Relaxed structures from a DFT study of F on O's site in a stack of amorphous SiO2 between W(110) electrodes with 1.8 more O per nm²

They can include metastable forms and reference structures, such as a clean host or a free molecule. Learned potentials proposed many of the starting structures, and made any amorphous part.

A periodic cell (FO87Si42W80), relaxed in r2SCAN:
210
Lattice="10.3903 0 0 -0.9665 10.9352 0 -0.2517 0.1854 28.5245" pbc="T T T"
W 7.391 0.642 0.008
W 4.786 1.216 0.039
W 7.19 3.411 0.036
W 4.377 6.797 0.006
W 1.403 10.182 0.019
W 9.876 2.637 0.08
W 1.914 4.667 0.088
W 7.039 6.115 0.109
W 1.577 7.493 0.09
W 9.459 8.024 0.104
W 4.12 9.531 0.077
W 9.207 10.757 0.06
W 3.576 0.308 2.211
W 0.945 0.948 2.235
W 8.667 1.651 2.2
W 6.016 2.367 2.233
W 3.366 3.019 2.229
W 0.693 3.675 2.235
W 8.448 4.378 2.232
W 5.758 5.072 2.228
W 3.125 5.764 2.233
W 8.203 7.09 2.219
W 5.527 7.815 2.239
W 2.883 8.51 2.235
W 7.947 9.839 2.209
W 0.469 6.412 2.25
W 0.228 9.16 2.26
W 5.295 10.56 2.267
W 7.469 0.626 4.483
W 4.805 1.317 4.477
W 2.158 1.988 4.474
W 9.876 2.668 4.492
W 7.224 3.353 4.464
W 4.556 4.052 4.48
W 1.91 4.727 4.479
W 9.64 5.408 4.462
W 6.985 6.087 4.478
W 4.323 6.791 4.465
W 1.672 7.458 4.481
W 9.406 8.148 4.485
W 6.753 8.819 4.462
W 4.073 9.527 4.487
W 1.424 10.199 4.477
W 9.155 10.886 4.48
W 3.623 0.284 6.732
W 6.031 2.336 6.747
W 3.371 3.022 6.724
W 0.711 3.704 6.684
W 8.441 4.394 6.735
W 5.79 5.053 6.688
W 3.114 5.757 6.733
W 0.463 6.439 6.734
W 8.221 7.137 6.692
W 5.536 7.79 6.7
W 2.879 8.485 6.707
W 0.247 9.154 6.734
W 7.98 9.871 6.714
W 5.311 10.541 6.724
W 0.945 0.963 6.753
W 8.684 1.672 6.763
W 9.653 5.327 8.836
W 4.334 6.804 8.823
W 6.815 8.836 8.81
W 4.787 1.22 8.911
W 2.062 2 8.883
W 1.881 4.729 8.857
W 4.133 9.422 8.946
W 1.519 10.131 8.903
W 9.222 10.768 8.929
W 9.816 2.68 8.966
W 7.128 3.34 8.956
W 4.573 4.073 8.97
W 7.022 6.091 8.961
W 1.675 7.452 9.037
W 9.458 8.186 8.982
W 7.44 0.562 9.094
O 3.167 0.782 10.061
O 0.501 1.5 10.429
O 8.226 2.278 10.454
O 3.172 4.261 10.537
O 5.775 3.573 10.624
O 0.446 7.501 10.753
Si 5.919 9.88 10.926
Si 7.586 7.553 10.957
Si 6.536 4.999 11.16
O 4.285 9.65 11.351
F 1.124 4.973 11.774
O 6.687 8.695 11.811
Si 0.677 1.881 12.043
Si 2.483 4.19 11.986
Si 8.256 2.812 12.056
O 7.706 4.305 12.122
O 8.645 7.057 12.117
O 2.057 2.671 12.301
O 5.551 5.722 12.269
Si -0.207 7.516 12.259
O 9.817 2.795 12.458
O 2.065 10.334 12.601
O -0.212 9.04 12.782
Si 3.627 10.037 12.796
O 0.703 0.606 12.993
O 7.478 1.83 13.05
O 3.297 4.824 13.204
O 5.367 0.402 13.315
Si 0.638 10.262 13.345
O 0.5 6.675 13.463
Si 4.79 5.33 13.625
O 3.86 8.875 13.865
Si 6.632 0.972 14.117
O 5.555 4.162 14.405
O 4.684 6.557 14.649
O 6.605 10.746 14.758
O 0.877 10.153 14.944
Si 0.775 6.835 15.047
Si 3.788 7.821 15.064
O 2.269 7.373 15.292
O 6.047 1.832 15.351
Si 5.989 3.397 15.74
O -0.258 7.888 15.703
O 0.622 5.471 15.873
O 8.885 10.116 15.995
O 7.506 3.847 16.147
Si -0.06 9.444 16.073
Si 7.504 10.901 16.103
O 8.767 1.53 16.303
O 4.325 8.431 16.461
O 4.918 3.608 16.931
Si 8.574 2.956 16.998
O -0.321 3.508 17.143
Si 0.815 4.641 17.234
O 2.332 4.088 17.261
O 6.745 10.328 17.395
O 0.639 9.585 17.514
Si 3.671 3.536 17.968
Si 4.212 8.015 18.025
O 5.323 0.368 18.081
O 4.833 6.534 18.197
O 3.35 2.03 18.443
O 7.899 2.832 18.461
O 2.658 8.124 18.506
O 0.547 5.433 18.632
Si 5.669 10.466 18.558
Si 1.48 9.205 18.839
O 5.142 8.983 18.932
Si 4.153 0.819 19.124
O 4.1 4.354 19.307
O 2.163 10.55 19.416
O 6.664 4.993 19.479
Si 5.15 5.578 19.47
Si 7.678 3.756 19.771
O 7.258 0.255 19.867
O 0.458 8.644 19.957
O 9.106 4.329 20.239
Si 0.183 5 20.158
O 4.913 1.247 20.494
O 1.318 3.965 20.709
O 4.876 6.439 20.802
Si 6.48 1.242 20.907
O 7.05 2.76 20.877
O 0.16 6.299 21.1
Si 0.22 7.883 21.368
O 4.072 8.71 21.988
Si 5.059 7.41 22.077
O 9.217 8.345 22.06
Si 1.908 3.598 22.174
O 6.63 7.763 22.236
O 2.802 2.243 22.258
O 1.478 8.156 22.345
O 6.699 0.655 22.392
O 2.299 10.63 22.547
O 2.84 4.802 22.695
Si 2.71 9.094 22.801
O 9.202 1.411 22.864
Si 7.911 8.381 23.015
O 0.623 3.372 23.147
Si 2.781 1.017 23.334
Si 7.972 0.463 23.36
O 4.573 6.628 23.394
O 7.52 9.887 23.412
O 1.217 0.898 23.814
Si 0.032 2.004 23.769
Si 3.759 5.341 23.896
O 4.873 4.27 24.383
O 8.248 7.607 24.406
O 2.956 8.863 24.382
O 3.72 1.207 24.647
O 7.554 0.945 24.859
O 7.357 3.565 24.941
O 2.818 5.734 25.133
O 9.737 2.361 25.203
Si 6.081 4.427 25.437
Si 8.153 2.292 25.521
O 6.559 5.976 25.553
Si 7.907 6.853 25.787
Si 2.573 8.851 25.933
Si 3.401 1.013 26.269
O 1.584 7.595 26.328
O 1.829 10.278 26.308
O 1.963 1.852 26.435
O 9.126 5.943 26.353
Si 2.208 5.985 26.615
O 3.914 8.577 26.839
O 5.603 3.88 26.886
O 7.567 7.866 27.072
O 7.99 2.329 27.162
O 7.339 10.59 27.382
W 9.445 5.521 28.242
W 1.836 2.174 28.31
W 4.308 4.34 28.512
W 6.502 9.083 28.517

A periodic cell (O88Si42W80), relaxed in r2SCAN:
210
Lattice="10.3903 0 0 -0.9665 10.9352 0 -0.2517 0.1854 28.5245" pbc="T T T"
W 7.397 0.619 0.025
W 4.563 4.137 0.009
W 4.385 6.776 0.028
W 6.763 8.878 0.011
W 1.412 10.164 0.042
W 4.792 1.194 0.058
W 9.883 2.62 0.095
W 7.194 3.391 0.057
W 1.922 4.647 0.106
W 7.045 6.096 0.13
W 1.586 7.472 0.113
W 9.467 8.005 0.121
W 4.132 9.51 0.089
W 9.219 10.742 0.076
W 3.589 0.287 2.232
W 8.678 1.633 2.219
W 3.376 3 2.249
W 8.215 7.069 2.238
W 7.958 9.815 2.226
W 0.956 0.931 2.253
W 6.025 2.349 2.252
W 0.704 3.658 2.256
W 8.459 4.357 2.251
W 5.768 5.053 2.251
W 3.134 5.744 2.255
W 0.481 6.391 2.273
W 5.535 7.795 2.257
W 2.894 8.486 2.258
W 0.239 9.141 2.278
W 5.303 10.542 2.284
W 7.48 0.604 4.488
W 4.818 1.297 4.499
W 2.172 1.97 4.494
W 9.889 2.652 4.515
W 7.241 3.333 4.487
W 4.565 4.036 4.504
W 1.921 4.705 4.505
W 9.656 5.388 4.49
W 6.999 6.067 4.494
W 4.331 6.765 4.491
W 1.686 7.434 4.506
W 9.424 8.125 4.501
W 6.765 8.802 4.472
W 4.086 9.506 4.51
W 1.441 10.178 4.491
W 9.172 10.867 4.497
W 3.371 3.019 6.744
W 0.721 3.684 6.718
W 5.798 5.02 6.717
W 8.233 7.109 6.698
W 5.54 7.765 6.707
W 2.894 8.472 6.726
W 0.271 9.12 6.742
W 8 9.865 6.705
W 5.328 10.527 6.745
W 3.631 0.264 6.753
W 0.962 0.948 6.76
W 8.691 1.655 6.78
W 6.051 2.305 6.751
W 8.443 4.373 6.753
W 3.113 5.749 6.791
W 0.494 6.389 6.777
W 4.376 6.82 8.831
W 6.8 8.816 8.808
W 4.783 1.244 8.93
W 2.078 1.997 8.905
W 9.658 5.356 8.885
W 9.414 8.136 8.906
W 1.526 10.097 8.916
W 9.226 10.773 8.914
W 9.818 2.647 8.959
W 7.161 3.324 8.982
W 4.611 3.991 8.973
W 7.028 6.071 8.967
W 4.162 9.401 8.975
W 7.457 0.535 9.115
W 1.854 4.657 9.053
W 1.693 7.521 9.213
O 3.17 0.732 10.07
O 0.549 1.553 10.424
O 8.289 2.342 10.507
O 3.394 4.626 10.504
O 5.842 3.573 10.66
Si 7.594 7.643 10.887
O 1.035 4.897 10.992
Si 6.098 9.751 10.972
O 1.424 7.545 11.147
Si 6.544 5.024 11.196
O 9.196 7.393 11.329
O 4.422 9.517 11.333
Si 2.37 4.423 11.783
Si 0.807 1.989 12.014
O 6.884 8.655 12.012
Si 8.369 2.935 12.084
O 7.817 4.44 12.107
O 2.162 2.854 12.175
Si 0.181 7.595 12.187
O 5.525 5.667 12.321
O 9.929 2.857 12.483
O 2.273 10.364 12.714
O 0.031 9.062 12.842
Si 3.835 10.05 12.767
O 0.93 0.692 12.929
O 5.614 0.464 13.054
O 3.051 5.132 13.065
O 7.579 2.061 13.161
Si 0.814 10.347 13.387
O 0.307 6.569 13.455
Si 4.589 5.345 13.587
O 4.22 9.022 13.928
Si 6.715 1.051 14.056
O 5.142 4.058 14.381
O 4.585 6.544 14.658
O 6.715 10.849 14.698
O 2.212 7.694 14.852
Si 0.78 6.963 14.965
Si 3.798 7.902 14.988
O 0.896 10.324 15.003
O 5.938 1.775 15.277
O -0.253 8.013 15.631
Si 5.746 3.33 15.68
O 0.923 5.729 15.971
O 7.244 3.87 16.061
Si -0.037 9.549 16.088
O 8.917 10.25 16.102
Si 7.521 11.02 16.096
O 8.743 1.661 16.287
O 4.188 8.395 16.47
Si 8.428 3.112 16.89
O 4.733 3.469 16.929
O 9.839 3.871 16.876
Si 0.755 4.742 17.224
O 2.151 3.94 17.334
O 6.662 10.43 17.317
O 0.674 9.59 17.533
Si 3.531 3.462 18.016
Si 4.166 7.991 18.031
O 5.237 0.367 18.107
O 4.794 6.514 18.193
O 7.879 2.949 18.399
Si 5.617 10.484 18.514
O 3.238 1.98 18.575
O 2.63 8.082 18.568
O 0.493 5.435 18.671
O 5.136 8.979 18.87
Si 1.457 9.174 18.88
Si 4.098 0.782 19.199
O 4.014 4.348 19.295
O 6.592 4.991 19.514
Si 5.077 5.56 19.473
O 2.145 10.489 19.515
O 7.231 0.248 19.826
Si 7.642 3.778 19.763
O 0.398 8.603 19.958
Si 0.146 4.992 20.195
O 9.058 4.347 20.273
O 4.898 1.216 20.542
O 1.277 3.946 20.736
O 7.044 2.733 20.839
O 4.804 6.431 20.803
Si 6.477 1.219 20.898
O 0.147 6.278 21.154
Si 0.188 7.868 21.387
O 4.054 8.698 22.004
Si 5.029 7.39 22.081
O 9.186 8.329 22.077
Si 1.885 3.584 22.197
O 6.604 7.736 22.232
O 2.785 2.233 22.279
O 1.451 8.17 22.348
O 6.72 0.634 22.378
O 2.301 10.627 22.575
O 2.82 4.786 22.716
Si 2.694 9.087 22.816
O 9.212 1.371 22.887
Si 7.879 8.351 23.028
O 0.608 3.354 23.18
Si 7.969 0.438 23.373
Si 2.78 1.012 23.361
O 4.561 6.606 23.404
O 7.489 9.852 23.441
Si 0.029 1.979 23.799
O 1.221 0.883 23.85
Si 3.747 5.323 23.913
O 4.86 4.254 24.406
O 8.22 7.566 24.412
O 2.936 8.836 24.396
O 3.725 1.203 24.67
O 7.537 0.93 24.866
O 7.347 3.548 24.962
O 9.725 2.334 25.228
O 2.812 5.724 25.152
Si 8.14 2.271 25.539
Si 6.069 4.405 25.461
O 6.544 5.953 25.591
Si 7.899 6.828 25.806
Si 2.564 8.833 25.949
Si 3.401 0.997 26.29
O 1.828 10.263 26.323
O 9.121 5.921 26.37
O 1.574 7.579 26.35
O 1.967 1.84 26.457
Si 2.192 5.967 26.63
O 5.596 3.848 26.909
O 3.907 8.558 26.853
O 7.574 7.85 27.087
O 7.986 2.308 27.181
O 7.352 10.574 27.399
W 1.843 2.153 28.334
W 9.446 5.502 28.261
